Relaxed structures from a DFT study of the aqueous half-reaction [Co(HO2)(H2O2)(O2)(H2O)3] + e⁻ ⇌ [Co(HO2)3(H2O)3]⁻; ligand, in any protonation state: peroxide

They can include metastable forms and fragments. Learned potentials proposed many of the starting structures.

A dissolved species with 12 outer waters (1 Co, 31 H and 20 O atoms, charge -1, quartet), relaxed in B3LYP-D4 in a continuum of water:
52
pbc="F F F"
Co 0.136 0.249 0.327
O 0.948 3.056 0.423
O -0.055 2.119 0.915
O -0.832 -0.557 -1.2
O -1.797 -1.559 -0.751
O 1.606 -0.724 1.192
O 2.891 -0.659 0.501
O 1.666 1.041 -1.185
O -1.296 -0.571 1.716
H -1.758 -1.148 1.073
H 1.627 1.947 -0.798
H -1.447 -2.407 -1.136
H 1.671 2.987 1.108
H 2.866 -1.477 -0.073
H -1.969 0.091 2.022
H 2.388 0.57 -0.704
O 2.591 -2.874 -1.032
H 1.973 -3.26 -0.374
H 1.997 -2.513 -1.737
O 2.929 2.795 2.239
H 3.749 2.557 1.78
H 2.668 1.979 2.742
O -0.436 2.17 3.534
H -0.265 3.048 3.907
H -0.248 2.251 2.553
O 2.09 0.51 -3.852
H 3.047 0.471 -4.004
H 1.992 0.81 -2.917
O -4.356 -0.921 -1.576
H -4.587 -1.455 -2.351
H -3.459 -1.234 -1.309
O -2.555 2.838 0.233
H -1.6 2.673 0.451
H -2.684 2.322 -0.597
O -2.977 1.397 2.58
H -2.225 1.775 3.087
H -2.98 1.922 1.743
O 0.85 -1.805 -2.886
H 0.237 -1.294 -2.29
H 1.337 -1.113 -3.385
O -2.63 1.29 -2.092
H -3.416 0.709 -2.057
H -1.903 0.672 -1.816
O 1.95 0.599 3.524
H 1.087 1.044 3.665
H 1.822 0.059 2.698
O -0.799 -3.826 -1.892
H -0.161 -3.371 -2.478
H -1.445 -4.232 -2.49
O 0.792 -3.312 1.092
H 1.051 -2.358 1.205
H -0.08 -3.278 0.671

A dissolved species with 12 outer waters (1 Co, 31 H and 20 O atoms, charge -1, quartet), relaxed in B3LYP-D4 in a continuum of water:
52
pbc="F F F"
Co 0.181 -0.308 0.716
O 1.41 2.341 0.88
O 0.637 1.378 1.667
O -1.353 -0.29 -0.539
O -2.336 -1.301 -0.152
O 1.617 -1.659 0.909
O 2.937 -1.167 0.521
O 1.492 0.502 -1.007
O -1.039 -1.238 2.214
H -1.763 -1.488 1.599
H 1.574 1.383 -0.568
H -2.077 -2.061 -0.745
H 0.846 3.158 0.893
H 3.15 -0.575 1.289
H -1.455 -0.617 2.868
H 2.261 -0.015 -0.671
O -2.863 1.868 -0.323
H -3.768 1.539 -0.22
H -2.292 1.043 -0.398
O -1.443 -3.104 -1.959
H -1.383 -2.385 -2.62
H -0.508 -3.239 -1.652
O -1.349 -0.485 -3.212
H -0.423 -0.339 -3.501
H -1.312 -0.381 -2.221
O 1.121 -3.44 -1.097
H 1.668 -3.124 -1.853
H 1.306 -2.805 -0.357
O 1.386 -0.08 -3.631
H 1.759 0.597 -4.215
H 1.471 0.272 -2.708
O -2.29 0.502 3.882
H -1.821 0.691 4.709
H -2.176 1.316 3.329
O -2.581 2.076 -3.183
H -2.717 2.121 -2.213
H -2.162 1.196 -3.311
O 2.542 -2.557 -3.321
H 2.196 -1.647 -3.492
H 3.487 -2.436 -3.143
O -0.187 4.57 1.069
H -0.547 4.86 0.216
H -0.905 4.036 1.48
O -1.742 2.536 2.133
H -2.243 2.327 1.309
H -0.862 2.087 1.991
O 1.97 -2.191 3.518
H 1.777 -2.078 2.546
H 1.101 -2.164 3.944
O 2.947 0.395 2.818
H 2.667 -0.409 3.304
H 2.093 0.788 2.509
